Relaxed surfaces of CoAlB2O6 (P21/c)

Miller indices refer to the conventional cell with roughly a = 6.9 Å, b = 4.5 Å, c = 5.2 Å, beta = 102.2°. A slab's termination, or an adsorbate's site, needn't be the most stable one. Unless it was free, the lattice is the bulk crystal's, which may come from another functional.

A (001) slab (4 Al, 8 B, 4 Co and 24 O atoms), relaxed in r2SCAN:
40
Lattice="4.4588 0 0 0 6.8826 0 0 0 23.2899" pbc="T T F"
O 1.515 0.357 7.033
O 3.038 3.727 7.028
B 2.302 2.85 7.723
O 0.908 2.857 7.701
O 3.604 6.249 7.675
B 2.198 6.305 7.713
Co 0.059 1.105 7.869
Al 4.388 4.513 7.927
O 1.523 5.37 8.533
O 2.942 1.957 8.601
O 0.686 0.838 9.579
O 3.75 4.288 9.641
Co 2.223 1.675 10.338
Al 2.191 5.114 10.337
O 3.066 6.815 10.334
O 1.352 3.397 10.357
B 4.439 3.364 10.396
B 4.436 6.835 10.369
O 3.758 2.467 11.167
O 0.668 5.947 11.154
O 1.529 1.411 12.123
O 2.898 4.814 12.136
B 2.21 0.514 12.894
O 3.582 0.481 12.933
B 2.207 3.926 12.921
Co 4.453 2.202 12.952
O 0.837 3.946 12.956
Al 4.421 5.647 12.952
O 1.521 6.473 13.649
O 2.916 3.039 13.711
O 0.713 1.921 14.689
O 3.753 5.391 14.757
Co 2.289 2.773 15.421
Al 2.158 6.248 15.363
B 0.073 1.028 15.567
O 3.138 1.021 15.589
O 1.374 4.512 15.615
B 4.428 4.455 15.577
O 0.809 0.15 16.262
O 3.744 3.521 16.257

A (21-1) slab (8 Al, 16 B, 8 Co and 48 O atoms), relaxed in r2SCAN:
80
Lattice="6.8828 0 0 -0.0021 8.9159 0 0 0 23.3019" pbc="T T F"
O 3.209 0.762 7.038
O 6.642 3.691 7.037
O 3.207 5.212 7.041
O 6.65 8.158 7.047
B 2.307 0.047 7.733
O 5.699 1.348 7.697
O 2.259 3.104 7.693
B 5.754 4.414 7.742
B 2.297 4.506 7.719
O 5.735 5.815 7.675
O 2.292 7.558 7.67
B 5.729 8.858 7.713
Co 3.976 2.192 7.893
Co 0.54 2.262 7.881
Al 3.978 6.588 7.917
Al 0.53 6.786 7.933
O 1.37 5.191 8.538
O 1.409 0.665 8.613
O 4.849 3.772 8.6
O 4.804 8.189 8.551
O 3.722 1.533 9.607
O 0.286 2.915 9.586
O 3.736 5.998 9.632
O 0.289 7.38 9.657
O 6.263 0.849 10.342
O 2.825 3.613 10.328
Co 1.11 4.471 10.331
Al 4.556 8.886 10.338
Al 1.126 0.02 10.357
B 2.812 2.245 10.367
B 6.252 2.222 10.354
Co 4.563 4.448 10.357
O 6.271 5.309 10.363
B 2.834 6.676 10.416
B 6.276 6.679 10.43
O 2.833 8.05 10.378
O 1.938 1.555 11.17
O 5.38 2.897 11.161
O 1.925 5.993 11.17
O 5.37 7.376 11.184
O 4.27 0.674 12.132
O 0.836 3.77 12.118
O 4.281 5.153 12.132
O 0.826 8.248 12.141
B 6.839 0.008 12.948
Al 5.082 2.21 12.945
O 3.372 3.096 12.924
B 3.371 4.47 12.886
B 6.813 4.467 12.872
O 6.818 5.837 12.939
Co 1.643 6.697 12.945
B 3.394 8.9 12.935
O 6.828 1.381 12.96
Al 1.649 2.26 12.964
Co 5.095 6.674 12.971
O 3.381 7.532 12.974
O 5.917 3.766 13.645
O 2.486 0.697 13.695
O 2.47 5.148 13.67
O 5.92 8.23 13.716
O 4.799 1.565 14.689
O 1.357 7.374 14.702
O 1.402 2.957 14.751
O 4.836 5.955 14.764
Co 2.232 0.038 15.409
Al 5.676 4.36 15.369
Al 2.228 4.558 15.385
Co 5.666 8.883 15.421
O 0.509 0.882 15.605
B 3.901 2.182 15.568
B 0.477 2.287 15.589
O 3.914 3.587 15.632
O 0.471 5.331 15.627
B 3.909 6.64 15.583
B 0.452 6.731 15.56
O 3.947 8.042 15.609
O 2.999 1.468 16.264
O 6.439 2.988 16.255
O 2.999 5.933 16.261
O 6.447 7.454 16.265

A (10-1) slab (6 Al, 12 B, 6 Co and 36 O atoms), relaxed in r2SCAN:
60
Lattice="4.4588 0 0 0 7.7209 0 0 0 27.7552" pbc="T T F"
O 4.163 1.292 7.01
B 0.085 2.694 7.015
O 1.408 2.848 7.026
O 3.712 3.737 7.129
Al 2.318 3.728 8.212
Co 4.386 0.177 8.292
O 2.829 0.047 9.237
O 3.056 5.167 9.196
B 4.444 5.155 9.231
O 0.674 6.347 9.179
B 2.215 1.274 9.335
O 0.852 1.339 9.377
O 2.935 2.425 9.391
O 0.695 3.988 9.366
Co 2.191 6.41 10.404
Al 0 2.62 10.497
O 3.752 6.512 11.545
O 3.748 1.176 11.588
O 1.521 2.681 11.632
B 2.203 3.879 11.628
O 3.576 3.868 11.595
O 1.52 5.065 11.608
O 1.351 7.718 11.585
B 4.436 7.704 11.572
Al 2.209 1.278 12.738
Co 4.434 5.154 12.731
O 0.671 1.393 13.892
O 3.063 2.56 13.877
B 4.437 2.585 13.9
O 0.661 3.776 13.887
O 2.891 5.233 13.868
O 0.834 6.449 13.878
B 2.207 6.424 13.855
O 2.9 7.616 13.864
Al 4.439 0.01 15.017
Co 2.205 3.855 15.024
O 3.75 3.944 16.147
B 4.432 5.13 16.127
O 3.751 6.328 16.123
O 1.519 0.112 16.167
B 2.206 1.305 16.184
O 3.581 1.291 16.17
O 1.522 2.497 16.211
O 1.347 5.141 16.16
Al 2.23 6.389 17.259
Co 4.42 2.599 17.351
B 4.444 0.014 18.42
O 2.924 5.021 18.389
O 0.705 6.584 18.365
O 3.082 7.67 18.378
O 0.6 1.241 18.518
B 2.215 3.854 18.525
O 2.904 2.662 18.576
O 0.827 3.842 18.56
Co 2.156 1.112 19.463
Al 0.088 5.281 19.543
O 1.482 5.272 20.626
O 3.638 6.161 20.729
B 2.314 6.315 20.74
O 1.934 7.717 20.746

A (20-1) slab (8 Al, 16 B, 8 Co and 48 O atoms), relaxed in r2SCAN:
80
Lattice="4.4588 0 0 0 11.2622 0 0 0 25.9622" pbc="T T F"
O 0.358 0.015 6.936
O 4.034 5.751 6.983
B 4.319 1.202 7.425
B 0.146 6.937 7.397
O 2.978 1.312 7.544
O 1.46 7.04 7.555
Co 4.441 4.124 7.673
O 3.821 8.12 7.741
O 0.66 2.333 7.814
Al 0.067 9.798 7.8
O 2.833 3.811 8.436
O 1.647 9.464 8.559
Co 2.19 2.067 9.003
B 2.237 4.926 9.001
Al 2.281 7.696 8.976
O 0.867 4.879 9.107
B 2.248 10.578 9.107
O 3.609 10.507 9.185
O 1.513 0.371 9.548
O 2.948 5.975 9.51
O 3.744 1.718 10.141
O 0.694 7.35 10.146
O 1.341 2.806 10.649
B 4.435 2.802 10.618
O 3.091 8.408 10.604
Co 4.457 0.009 10.679
Al 4.456 5.635 10.651
B 0.008 8.422 10.654
O 3.736 3.907 11.069
O 0.692 9.527 11.118
O 1.535 5.264 11.713
O 2.907 10.884 11.724
O 0.848 0.718 12.238
B 2.22 0.715 12.199
Al 2.208 3.516 12.171
B 2.223 6.346 12.213
O 3.598 6.341 12.196
Co 2.227 9.151 12.19
O 2.909 1.8 12.683
O 1.538 7.437 12.691
O 0.679 3.155 13.279
O 3.767 8.78 13.272
O 3.077 4.236 13.724
B 4.452 9.871 13.749
Al 4.437 1.438 13.792
B 4.449 4.24 13.763
Co 4.457 7.066 13.772
O 1.369 9.876 13.767
O 0.678 5.333 14.239
O 3.764 10.953 14.249
O 2.921 6.689 14.845
O 1.507 1.048 14.893
O 3.571 2.148 15.313
B 2.206 2.153 15.345
Co 2.227 4.946 15.283
B 2.237 7.795 15.308
Al 2.226 10.582 15.312
O 0.862 7.809 15.358
O 1.514 3.236 15.821
O 2.923 8.867 15.817
O 3.743 4.583 16.414
O 0.719 10.242 16.452
O 1.38 5.709 16.777
O 3.097 0.075 16.855
B 0.019 5.638 16.856
B 0.008 0.028 16.961
Co 4.419 2.887 16.96
Al 0.052 8.521 16.986
O 3.877 6.752 17.404
O 0.604 1.144 17.527
O 2.889 2.621 18.148
Al 2.297 6.419 18.162
O 1.592 8.097 18.222
Co 2.212 0.83 18.289
O 0.749 3.642 18.418
O 3.689 9.177 18.407
B 2.09 3.753 18.538
B 2.375 9.28 18.565
O 2.587 4.94 19.026
O 1.805 10.466 18.979
